Relaxed structures from a DFT study of these cases:
- HfCl4 adsorbed on a full inhibitor layer of (dimethylamino)trimethylsilane (bound by SiMe3(NMe2) + H* → SiC3H9* + C2H7N; 2.0 per nm²), less one molecule per cell, on β-Si3N4(0001) with 6.0 OH and 6.0 NH per nm²
- the reaction O-H* + HfCl4 → O-HfCl3* + HCl at a full inhibitor layer of (dimethylamino)trimethylsilane (bound by SiMe3(NMe2) + H* → SiC3H9* + C2H7N; 2.0 per nm²), less one molecule per cell, on β-Si3N4(0001) with 6.0 OH and 6.0 NH per nm²
- the reaction O-[C3H9Si]* + HfCl4 → O-HfCl3* + [C3H9Si]Cl at a full inhibitor layer of (dimethylamino)trimethylsilane (bound by SiMe3(NMe2) + H* → SiC3H9* + C2H7N; 2.0 per nm²), less one molecule per cell, on β-Si3N4(0001) with 6.0 OH and 6.0 NH per nm²
- the reaction O-[C3H9Si]* + HfCl4 → O-HfCl3* + [C3H9Si]Cl at a full inhibitor layer of (dimethylamino)trimethylsilane (bound by SiMe3(NMe2) + H* → SiC3H9* + C2H7N; 2.0 per nm²) on β-Si3N4(0001) with 6.0 OH and 6.0 NH per nm²
- the reaction O-H* + HfCl4 → O-HfCl3* + HCl at a full inhibitor layer of (dimethylamino)trimethylsilane (bound by SiMe3(NMe2) + H* → SiC3H9* + C2H7N; 2.0 per nm²) on β-Si3N4(0001) with 6.0 OH and 6.0 NH per nm²
- HfCl4 adsorbed on a full inhibitor layer of (dimethylamino)trimethylsilane (bound by SiMe3(NMe2) + H* → SiC3H9* + C2H7N; 2.0 per nm²) on β-Si3N4(0001) with 6.0 OH and 6.0 NH per nm²

They can include metastable forms and reference structures, such as a clean host or a free molecule. Learned potentials proposed many of the starting structures, and made any amorphous part.

A slab (C6Cl4H52HfN60O9Si47), relaxed in r2SCAN+rVV10 with the first 60 atoms held:
179
Lattice="13.1581 0 0 -6.5791 11.3953 0 0 0 27.5" pbc="T T F"
H 10.907 0.976 6
H 6.859 1.361 6
H 1.971 1.461 6
H 4.328 4.775 6
H 0.28 5.159 6
H 8.55 5.26 6
H -2.251 8.573 6
H 6.859 8.958 6
H 1.971 9.058 6
H 4.546 1.866 6.36
H -0.657 2.727 6.36
H 9.269 3.005 6.359
H -2.033 5.664 6.36
H 5.922 6.525 6.36
H 2.689 6.803 6.359
H 4.546 9.463 6.36
H -0.657 10.323 6.36
H -3.89 10.602 6.359
N 8.772 0 7.197
Si 10.487 0.212 7.197
Si 7.731 1.379 7.197
Si 1.52 2.207 7.197
N -0.203 2.392 7.197
N 4.609 2.426 7.197
N 8.752 2.779 7.197
N 2.193 3.798 7.197
Si 3.908 4.011 7.197
Si 1.152 5.177 7.197
Si 8.099 6.006 7.197
N -1.97 6.225 7.197
N 6.376 6.191 7.197
N 2.173 6.577 7.197
N -4.386 7.597 7.197
Si -2.672 7.809 7.197
Si 7.731 8.975 7.197
Si 1.52 9.804 7.197
N -0.203 9.989 7.197
N 4.609 10.023 7.197
N -4.406 10.375 7.197
N 4.386 0 8.649
N 10.985 1.02 8.649
N 1.97 1.372 8.649
N 6.783 1.406 8.649
Si 5.059 1.591 8.649
Si -1.152 2.42 8.649
Si 9.251 3.586 8.649
N -2.193 3.799 8.649
N 4.406 4.818 8.649
N 0.203 5.205 8.649
N 8.549 5.171 8.649
Si -1.52 5.389 8.649
Si 5.427 6.218 8.649
Si 2.672 7.384 8.649
N 4.386 7.597 8.649
N -2.173 8.617 8.649
N 1.97 8.969 8.649
N 6.782 9.003 8.649
Si 5.059 9.188 8.649
Si -1.152 10.017 8.649
Si -3.908 11.183 8.649
N 8.772 0.009 10.111
Si 10.492 0.201 10.109
Si 7.736 1.393 10.099
Si 1.51 2.204 10.096
N -0.217 2.392 10.104
N 4.618 2.407 10.105
N 8.754 2.794 10.093
N 2.191 3.797 10.117
Si 3.912 3.993 10.099
Si 1.162 5.185 10.09
Si 8.083 6.009 10.095
N -1.959 6.207 10.106
N 6.356 6.191 10.1
N 2.17 6.593 10.097
N -4.387 7.598 10.112
Si -2.668 7.795 10.095
Si 7.739 8.989 10.098
Si 1.511 9.815 10.093
N -0.218 9.986 10.102
N 4.618 10.011 10.098
N -4.385 10.384 10.098
N 1.978 1.378 11.541
N 0.214 5.198 11.548
N 8.542 5.189 11.542
Si -1.5 5.344 11.547
N 1.973 9.002 11.536
N 6.801 9.032 11.548
N 10.993 0.985 11.578
N 6.806 1.437 11.555
Si 5.087 1.58 11.57
Si -1.168 2.395 11.564
Si 9.234 3.605 11.551
N 10.952 3.779 11.612
N 4.395 4.794 11.556
Si 5.398 6.206 11.556
Si 2.653 7.419 11.553
N 4.371 7.596 11.635
N -2.159 8.577 11.559
Si 5.078 9.174 11.557
Si -1.144 9.989 11.579
Si -3.893 11.195 11.558
N -2.176 11.384 11.66
N -0.171 2.422 12.949
N 6.399 6.209 12.921
N 2.133 6.539 12.924
Si 10.488 0.2 13.043
Si 7.744 1.364 13.022
Si 1.511 2.198 12.999
N 4.566 2.436 12.983
N 8.77 2.743 12.961
Si 3.889 4.017 13.011
Si 1.178 5.15 12.979
Si 8.068 6.023 12.999
N -2.065 6.135 12.997
Si -2.695 7.775 12.984
Si 7.731 8.952 13.017
Si 1.545 9.821 13.007
N -0.142 9.976 12.958
N 4.57 10.013 12.972
N -4.374 10.315 12.958
N 8.785 0.009 13.127
N 2.186 3.774 13.136
N 8.771 7.591 13.118
H -2.716 5.467 13.421
H 4.11 1.801 13.64
H 4.116 9.377 13.627
H 9.514 2.733 13.657
H 2.708 6.718 13.739
H -3.651 10.308 13.676
H -0.69 2.187 13.793
H 5.925 6.408 13.793
H -0.585 10.344 13.795
H 6.019 1.961 14.204
H 6.016 9.563 14.19
H 1.847 0.425 14.256
O 1.978 1.384 14.334
O 6.79 1.384 14.341
H 8.378 4.285 14.322
O 4.365 4.92 14.3
O 8.567 5.234 14.331
O 2.152 9.019 14.289
O 6.783 8.982 14.336
O 11.017 0.975 14.377
O 0.262 5.279 14.365
O -1.981 8.267 14.355
H -0.164 4.438 14.636
H 1.576 8.467 14.841
H 4.021 4.618 15.146
Hf -1.347 6.659 15.309
Cl -2.005 4.275 15.638
Cl -2.221 10.959 15.789
H 3.636 9.673 15.871
Si 10.97 0.661 16.034
H 3.192 2.641 16.092
H 0.227 1.145 16.18
H 4.964 2.882 16.199
H 5.383 9.764 16.205
H 8.533 0.846 16.253
Cl 0.58 7.49 16.433
C 4.413 10.229 16.395
H 9.276 2.435 16.494
C 9.385 1.368 16.696
C -0.646 1.368 16.8
C 4.063 2.597 16.751
H -0.682 2.444 16.959
Cl -2.776 7.1 17.11
Si 4.259 0.869 17.423
H 4.217 10.116 17.466
H 3.928 3.31 17.568
H 6.692 1.054 17.747
H 1.88 0.352 17.814
H -0.493 0.888 17.77
H 9.337 1.23 17.78
C 5.857 0.683 18.343
C 2.79 0.329 18.416
H -0.529 11.032 18.589
H -3.646 10.704 18.777
H 2.643 0.985 19.278
H 5.827 1.254 19.275

A slab (C3Cl3H43HfN60O9Si46), relaxed in r2SCAN+rVV10 with the first 60 atoms held:
165
Lattice="13.1581 0 0 -6.5791 11.3953 0 0 0 27.5" pbc="T T F"
H 10.907 0.976 6
H 6.859 1.361 6
H 1.971 1.461 6
H 4.328 4.775 6
H 0.28 5.159 6
H 8.55 5.26 6
H -2.251 8.573 6
H 6.859 8.958 6
H 1.971 9.058 6
H 4.546 1.866 6.36
H -0.657 2.727 6.36
H 9.269 3.005 6.359
H -2.033 5.664 6.36
H 5.922 6.525 6.36
H 2.689 6.803 6.359
H 4.546 9.463 6.36
H -0.657 10.323 6.36
H -3.89 10.602 6.359
N 8.772 0 7.197
Si 10.487 0.212 7.197
Si 7.731 1.379 7.197
Si 1.52 2.207 7.197
N -0.203 2.392 7.197
N 4.609 2.426 7.197
N 8.752 2.779 7.197
N 2.193 3.798 7.197
Si 3.908 4.011 7.197
Si 1.152 5.177 7.197
Si 8.099 6.006 7.197
N -1.97 6.225 7.197
N 6.376 6.191 7.197
N 2.173 6.577 7.197
N -4.386 7.597 7.197
Si -2.672 7.809 7.197
Si 7.731 8.975 7.197
Si 1.52 9.804 7.197
N -0.203 9.989 7.197
N 4.609 10.023 7.197
N -4.406 10.375 7.197
N 4.386 0 8.649
N 10.985 1.02 8.649
N 1.97 1.372 8.649
N 6.783 1.406 8.649
Si 5.059 1.591 8.649
Si -1.152 2.42 8.649
Si 9.251 3.586 8.649
N -2.193 3.799 8.649
N 4.406 4.818 8.649
N 0.203 5.205 8.649
N 8.549 5.171 8.649
Si -1.52 5.389 8.649
Si 5.427 6.218 8.649
Si 2.672 7.384 8.649
N 4.386 7.597 8.649
N -2.173 8.617 8.649
N 1.97 8.969 8.649
N 6.782 9.003 8.649
Si 5.059 9.188 8.649
Si -1.152 10.017 8.649
Si -3.908 11.183 8.649
N 8.773 0.009 10.11
Si 10.493 0.202 10.11
Si 7.738 1.393 10.098
Si 1.509 2.203 10.097
N -0.218 2.392 10.107
N 4.618 2.408 10.104
N 8.755 2.795 10.096
N 2.191 3.796 10.117
Si 3.912 3.993 10.1
Si 1.16 5.184 10.092
Si 8.083 6.008 10.096
N -1.959 6.206 10.108
N 6.357 6.191 10.101
N 2.17 6.592 10.096
N -4.387 7.598 10.112
Si -2.669 7.794 10.096
Si 7.739 8.99 10.099
Si 1.512 9.816 10.092
N -0.218 9.985 10.102
N 4.619 10.012 10.099
N -4.385 10.385 10.099
N 1.981 1.379 11.541
N 8.544 5.189 11.545
N 1.978 9.001 11.531
N 6.799 9.033 11.548
N 10.991 0.989 11.579
N 6.804 1.432 11.552
Si 5.086 1.583 11.57
Si -1.164 2.393 11.572
Si 9.232 3.602 11.56
N 10.953 3.779 11.628
N 4.393 4.798 11.554
N 0.212 5.195 11.55
Si -1.502 5.347 11.555
Si 5.398 6.206 11.559
Si 2.655 7.418 11.551
N 4.373 7.597 11.636
N -2.163 8.58 11.559
Si 5.076 9.178 11.56
Si -1.143 9.987 11.578
Si -3.893 11.196 11.56
N -2.176 11.384 11.669
N 6.398 6.2 12.926
N 2.131 6.539 12.921
Si 10.485 0.204 13.046
Si 7.734 1.355 13.022
Si 1.525 2.197 13.008
N -0.161 2.406 12.959
N 4.57 2.449 12.974
N 8.752 2.742 12.97
Si 3.889 4.024 13.012
Si 1.174 5.152 12.983
Si 8.069 6.02 13.003
N -2.059 6.149 13.005
Si -2.698 7.783 12.989
Si 7.724 8.949 13.019
Si 1.552 9.816 13.003
N -0.137 9.962 12.955
N 4.569 10.018 12.974
N -4.376 10.312 12.96
N 8.781 0.006 13.123
N 2.186 3.779 13.144
N 8.767 7.591 13.119
H -2.702 5.481 13.442
H 4.123 1.82 13.64
H 4.122 9.384 13.636
H 9.495 2.727 13.668
H 2.684 6.747 13.744
H -3.638 10.278 13.659
H -0.683 2.175 13.802
H 5.924 6.396 13.799
H -0.578 10.324 13.793
H 6.014 9.57 14.198
H 1.834 0.426 14.251
O 6.77 1.337 14.336
O 2.031 1.373 14.325
H 6.056 1.99 14.267
H 8.373 4.292 14.344
O 4.373 4.905 14.313
O 8.574 5.238 14.335
O 2.166 9.006 14.275
O 6.776 8.982 14.335
O 11.004 0.989 14.375
O 0.263 5.293 14.369
O -2.002 8.305 14.359
H -0.158 4.458 14.661
H 1.591 8.477 14.851
H 3.892 4.72 15.125
Hf -1.338 6.704 15.331
Cl -1.999 4.346 15.706
H 3.522 9.737 15.927
Si 10.966 0.685 16.041
H 5.284 9.742 16.184
H 0.251 0.832 16.311
H 8.535 0.948 16.302
Cl 0.61 7.514 16.424
C 4.348 10.256 16.412
H 9.332 2.515 16.501
H -0.471 2.415 16.633
C 9.414 1.449 16.715
C -0.607 1.342 16.755
Cl -2.728 7.182 17.145
H 4.197 10.16 17.492
H -0.589 1.128 17.827
H 9.382 1.331 17.801
